Relaxed structures: R-3m Sr2NBr(10-14) on I-42d CuInSe2(110)

4 cells of Sr2NBr(10-14) on 3 of CuInSe2(110), with [1-210] along [1-10]; the film is strained by +4.3% and +1.6% in the plane and −1.1% along its normal. The learned potential PET-MAD placed the film on the substrate, for up to three pairs of terminations. DFT then relaxed up to 6 Å on each side of the interface, with the rest of the substrate held and the rest of the film rigid, and the same atoms of each slab alone.

The interface (28 Br, 33 Cu, 33 In, 28 N, 66 Se and 56 Sr atoms), relaxed in r2SCAN+rVV10:
244
Lattice="4.7131 6.689 0 -16.5965 6.689 0 0 0 53.76" pbc="T T F"
Se -14.044 7.616 6.558
Se -6.941 7.616 6.558
Se 0.162 7.616 6.558
Se -9.491 4.078 6.725
Se -2.388 4.078 6.725
Se -11.881 10.767 6.725
Cu -4.436 3.074 7.446
In -16.115 6.515 7.429
In -9.012 6.515 7.429
In -1.908 6.515 7.429
Cu -13.929 9.763 7.446
Cu -6.826 9.763 7.446
Cu -13.288 6.815 8.667
Cu -6.184 6.815 8.667
Cu 0.919 6.815 8.667
Se -5.91 4.343 8.77
Se 1.193 4.343 8.77
Se -8.3 11.032 8.77
In -1.187 3.265 8.872
In -10.681 9.954 8.872
In -3.577 9.954 8.872
Se -1.371 0.689 9.002
Se -10.864 7.378 9.002
Se -3.761 7.378 9.002
Se -14.312 7.451 10.771
Se -7.209 7.451 10.771
Se -0.105 7.451 10.771
In -4.744 3.377 10.894
In 2.359 3.377 10.894
Cu -9.502 6.684 10.878
Cu -2.399 6.684 10.878
Cu 4.705 6.684 10.878
In -7.134 10.066 10.894
Se -9.405 4.273 11.028
Se -2.302 4.273 11.028
Se -11.795 10.962 11.028
Se -1.115 0.937 12.819
Se -10.609 7.626 12.819
Se -3.506 7.626 12.819
Cu -8.298 3.344 12.942
Cu -1.195 3.345 12.942
In -13.045 6.689 12.942
In -5.942 6.689 12.942
In 1.161 6.689 12.942
Cu -10.688 10.034 12.942
Se -6.005 4.08 13.066
Se 1.099 4.08 13.066
Se -8.395 10.769 13.066
Se -9.556 4.08 14.864
Se -2.453 4.08 14.864
Se -11.946 10.769 14.864
In 0 0 14.988
Cu -4.747 3.345 14.988
Cu 2.357 3.344 14.988
In -9.493 6.689 14.988
In -2.39 6.689 14.988
Cu -7.137 10.034 14.988
Se -14.16 7.626 15.111
Se -7.057 7.626 15.111
Se 0.046 7.626 15.111
Se -5.862 4.282 16.91
Se 1.241 4.282 16.91
Se -8.252 10.971 16.91
In -8.298 3.344 17.034
In -1.195 3.345 17.034
Cu -13.045 6.689 17.034
Cu -5.942 6.689 17.034
Cu 1.161 6.689 17.034
In -10.688 10.034 17.034
Se -1.258 0.735 17.157
Se -10.751 7.424 17.157
Se -3.648 7.424 17.157
Se -14.303 7.424 18.956
Se -7.2 7.424 18.956
Se -0.096 7.424 18.956
Cu 0 0 19.079
In -4.747 3.345 19.079
In 2.357 3.344 19.079
Cu -9.493 6.689 19.079
Cu -2.39 6.689 19.079
In -7.137 10.034 19.079
Se -9.414 4.282 19.203
Se -2.311 4.282 19.203
Se -11.804 10.971 19.203
Se -1.115 0.937 21.001
Se -10.609 7.626 21.001
Se -3.506 7.626 21.001
Cu -8.298 3.344 21.125
Cu -1.195 3.345 21.125
In -13.045 6.689 21.125
In -5.942 6.689 21.125
In 1.161 6.689 21.125
Cu -10.688 10.034 21.125
Se -6.005 4.08 21.248
Se 1.099 4.08 21.248
Se -8.395 10.769 21.248
Se -9.717 4.151 22.931
Se -2.422 4.038 23.008
Cu -4.693 3.292 23.141
In -2.395 6.617 23.1
Se -11.881 10.746 23.087
In -9.61 6.758 23.246
Se -7.196 7.767 23.174
Cu -14.198 10.031 23.228
In -11.87 13.348 23.199
Se -14.137 7.602 23.333
Se 0.012 7.59 23.253
Cu -7.337 10.226 23.409
Se -5.92 4.381 24.87
In -3.569 10.006 24.876
In -0.873 3.333 25.009
Cu -6.182 6.802 25.028
Se -3.831 7.439 25.126
Se 1.417 4.405 25.19
Cu 1.21 6.85 25.248
In -10.56 10.186 25.328
Se -1.214 0.803 25.375
Cu -13.23 6.553 25.388
Se -10.892 7.51 25.427
Se -8.102 10.884 25.558
In -4.302 2.795 26.058
Cu -2.25 6.463 26.48
Cu -9.043 6.646 26.496
Se -2.362 4.193 27.025
Se -8.9 4.287 27.216
Se -0.218 7.31 27.153
Se -14.55 7.579 27.163
Se -12.022 11.269 27.214
Se -6.874 6.923 27.278
In 2.228 3.427 27.644
In -5.826 9.134 27.924
Cu -0.15 0.287 28.144
Sr 1.516 6.577 29.524
Sr -0.929 3.154 29.555
N 1.649 3.911 29.71
Sr -10.493 5.157 29.838
Sr -8.35 8.122 29.819
Br -4.482 3.184 29.947
Br -2.279 6.556 29.939
Br -11.477 8.141 29.932
N -0.75 0.589 29.965
N -5.741 9.11 30.015
Br -9.041 11.4 30.002
Sr -5.457 6.213 30.18
Sr -14.628 7.784 30.173
Sr -2.972 9.775 30.162
Sr -12.217 11.243 30.192
N -8.149 5.719 30.359
Sr -0.697 0.546 32.5
Sr 1.697 3.854 32.461
Sr -5.49 8.905 32.55
Br -1.604 3.688 32.647
Br 0.728 7.004 32.627
Sr -7.861 5.556 32.706
Br -11.19 5.39 32.847
N -5.249 6.261 32.776
N -14.697 7.925 32.768
Br -8.804 8.758 32.838
N -2.914 9.552 32.779
N -12.371 11.229 32.767
Sr -5.007 3.55 33.01
Sr -2.659 6.908 32.983
Sr -12.088 8.551 33.054
Sr -9.734 11.897 33.058
Sr -5.174 6.186 35.368
Sr -14.651 7.858 35.368
Sr -2.818 9.531 35.368
Sr -12.294 11.203 35.368
Br -1.375 0.998 35.622
N -4.941 3.506 35.626
Br 0.981 4.343 35.622
Br -8.495 6.015 35.622
N -2.584 6.85 35.626
N -12.061 8.523 35.626
Br -6.139 9.359 35.622
N -9.704 11.867 35.626
Sr -2.349 4.169 35.875
Sr -11.825 5.841 35.875
Sr 0.008 7.514 35.875
Sr -9.469 9.186 35.875
Sr -4.863 3.464 38.221
Sr -2.506 6.809 38.221
Sr -11.983 8.481 38.221
Sr -9.626 11.826 38.221
N -2.273 4.128 38.478
N -11.749 5.801 38.478
Br -5.827 6.638 38.475
N 0.084 7.473 38.478
Br -15.304 8.31 38.475
N -9.393 9.145 38.478
Br -3.471 9.982 38.475
Br -12.947 11.654 38.475
Sr -2.037 1.447 38.728
Sr 0.319 4.792 38.728
Sr -9.157 6.464 38.728
Sr -6.801 9.809 38.728
Sr -2.195 4.087 41.074
Sr -11.671 5.759 41.074
Sr 0.162 7.431 41.074
Sr -9.315 9.104 41.074
N -1.962 1.407 41.331
Br -5.516 3.916 41.328
N 0.395 4.751 41.331
N -9.082 6.423 41.331
Br -3.159 7.26 41.328
Br -12.636 8.932 41.328
N -6.725 9.768 41.331
Br -10.279 12.277 41.328
Sr 0.631 2.07 41.581
Sr -8.846 3.742 41.581
Sr 2.987 5.414 41.581
Sr -6.489 7.087 41.581
Sr -1.892 1.354 43.962
Sr 0.464 4.698 43.962
Sr -9.012 6.37 43.962
Sr -6.656 9.715 43.962
N 0.686 2.031 44.182
N -8.79 3.704 44.182
Br -2.826 4.511 44.177
N 3.043 5.376 44.182
Br -12.303 6.184 44.177
N -6.434 7.048 44.182
Br -0.47 7.856 44.177
Br -9.946 9.528 44.177
Sr -6.17 4.356 44.361
Sr -3.813 7.7 44.361
Sr -13.29 9.373 44.361
Sr -10.933 12.717 44.361
Sr 0.825 1.934 46.764
Sr -8.652 3.606 46.764
N -5.992 4.227 46.81
Sr 3.182 5.278 46.764
Sr -6.295 6.95 46.764
N -3.635 7.572 46.81
N -13.112 9.244 46.81
N -10.755 12.589 46.81
Br -2.478 1.764 47.207
Sr -3.56 5.019 47.188
Br -0.121 5.109 47.207
Sr -13.036 6.691 47.188
Br -9.598 6.781 47.207
Sr -1.203 8.364 47.188
Sr -10.68 10.036 47.188
Br -7.241 10.125 47.207

The strained slab of R-3m Sr2NBr(10-14) alone (28 Br, 28 N and 56 Sr atoms), relaxed in r2SCAN+rVV10:
112
Lattice="4.7131 6.689 0 -16.5965 6.689 0 0 0 30.72" pbc="T T F"
Br -4.404 3.134 6.619
Br -2.048 6.479 6.62
Br -11.524 8.152 6.619
Br -9.167 11.497 6.619
Sr -0.97 3.22 6.672
Sr -10.448 4.89 6.671
Sr 1.386 6.565 6.672
Sr -8.093 8.232 6.671
N -0.892 0.66 7.051
N 1.464 4.006 7.051
N -8.015 5.677 7.051
Sr -5.353 6.311 7.09
Sr -14.831 7.981 7.09
N -5.655 9.019 7.052
Sr -2.998 9.653 7.091
Sr -12.474 11.326 7.09
Sr -0.718 0.541 9.487
Sr 1.639 3.885 9.487
Sr -7.838 5.557 9.487
Sr -5.483 8.901 9.487
Br -1.701 3.733 9.648
Br -11.178 5.405 9.648
Br 0.655 7.077 9.648
Br -8.821 8.749 9.648
N -5.213 6.208 9.655
N -14.689 7.88 9.655
N -2.855 9.552 9.655
N -12.332 11.225 9.655
Sr -4.991 3.547 9.879
Sr -2.634 6.891 9.88
Sr -12.111 8.563 9.879
Sr -9.754 11.908 9.879
Sr -5.163 6.178 12.252
Sr -14.639 7.85 12.252
Sr -2.806 9.522 12.252
Sr -12.283 11.194 12.252
Br -1.364 0.99 12.505
N -4.929 3.498 12.509
Br 0.993 4.334 12.505
Br -8.484 6.006 12.505
N -2.573 6.842 12.509
N -12.05 8.514 12.509
Br -6.127 9.351 12.505
N -9.693 11.859 12.509
Sr -2.337 4.161 12.759
Sr -11.814 5.833 12.759
Sr 0.019 7.505 12.759
Sr -9.457 9.178 12.759
Sr -4.851 3.456 15.105
Sr -2.495 6.8 15.105
Sr -11.971 8.473 15.105
Sr -9.615 11.817 15.105
N -2.262 4.12 15.362
N -11.738 5.792 15.362
Br -5.816 6.629 15.358
N 0.095 7.465 15.362
Br -15.292 8.301 15.358
N -9.382 9.137 15.362
Br -3.459 9.974 15.358
Br -12.936 11.646 15.358
Sr -2.026 1.439 15.611
Sr 0.33 4.783 15.611
Sr -9.146 6.456 15.611
Sr -6.789 9.8 15.611
Sr -2.183 4.079 17.958
Sr -11.66 5.751 17.958
Sr 0.173 7.423 17.958
Sr -9.303 9.095 17.958
N -1.95 1.398 18.215
Br -5.505 3.907 18.211
N 0.406 4.743 18.215
N -9.07 6.415 18.215
Br -3.148 7.252 18.211
Br -12.624 8.924 18.211
N -6.714 9.759 18.215
Br -10.268 12.268 18.211
Sr 0.642 2.062 18.465
Sr -8.835 3.734 18.465
Sr 2.998 5.406 18.465
Sr -6.478 7.078 18.465
Sr -1.881 1.345 20.846
Sr 0.476 4.69 20.846
Sr -9.001 6.362 20.846
Sr -6.644 9.706 20.846
N 0.698 2.023 21.066
N -8.779 3.695 21.066
Br -2.815 4.503 21.061
N 3.054 5.367 21.066
Br -12.291 6.175 21.061
N -6.422 7.04 21.066
Br -0.458 7.848 21.061
Br -9.935 9.52 21.061
Sr -6.158 4.347 21.244
Sr -3.802 7.692 21.244
Sr -13.278 9.364 21.244
Sr -10.922 12.709 21.244
Sr 0.836 1.925 23.648
Sr -8.64 3.597 23.648
Sr 3.193 5.27 23.648
Sr -6.284 6.942 23.648
N -5.981 4.219 23.694
N -3.624 7.563 23.694
N -13.101 9.236 23.694
N -10.744 12.58 23.694
Br -2.466 1.756 24.09
Sr -3.548 5.011 24.072
Br -0.11 5.1 24.09
Sr -13.025 6.683 24.072
Br -9.586 6.772 24.09
Sr -1.192 8.355 24.072
Sr -10.668 10.027 24.072
Br -7.23 10.117 24.09
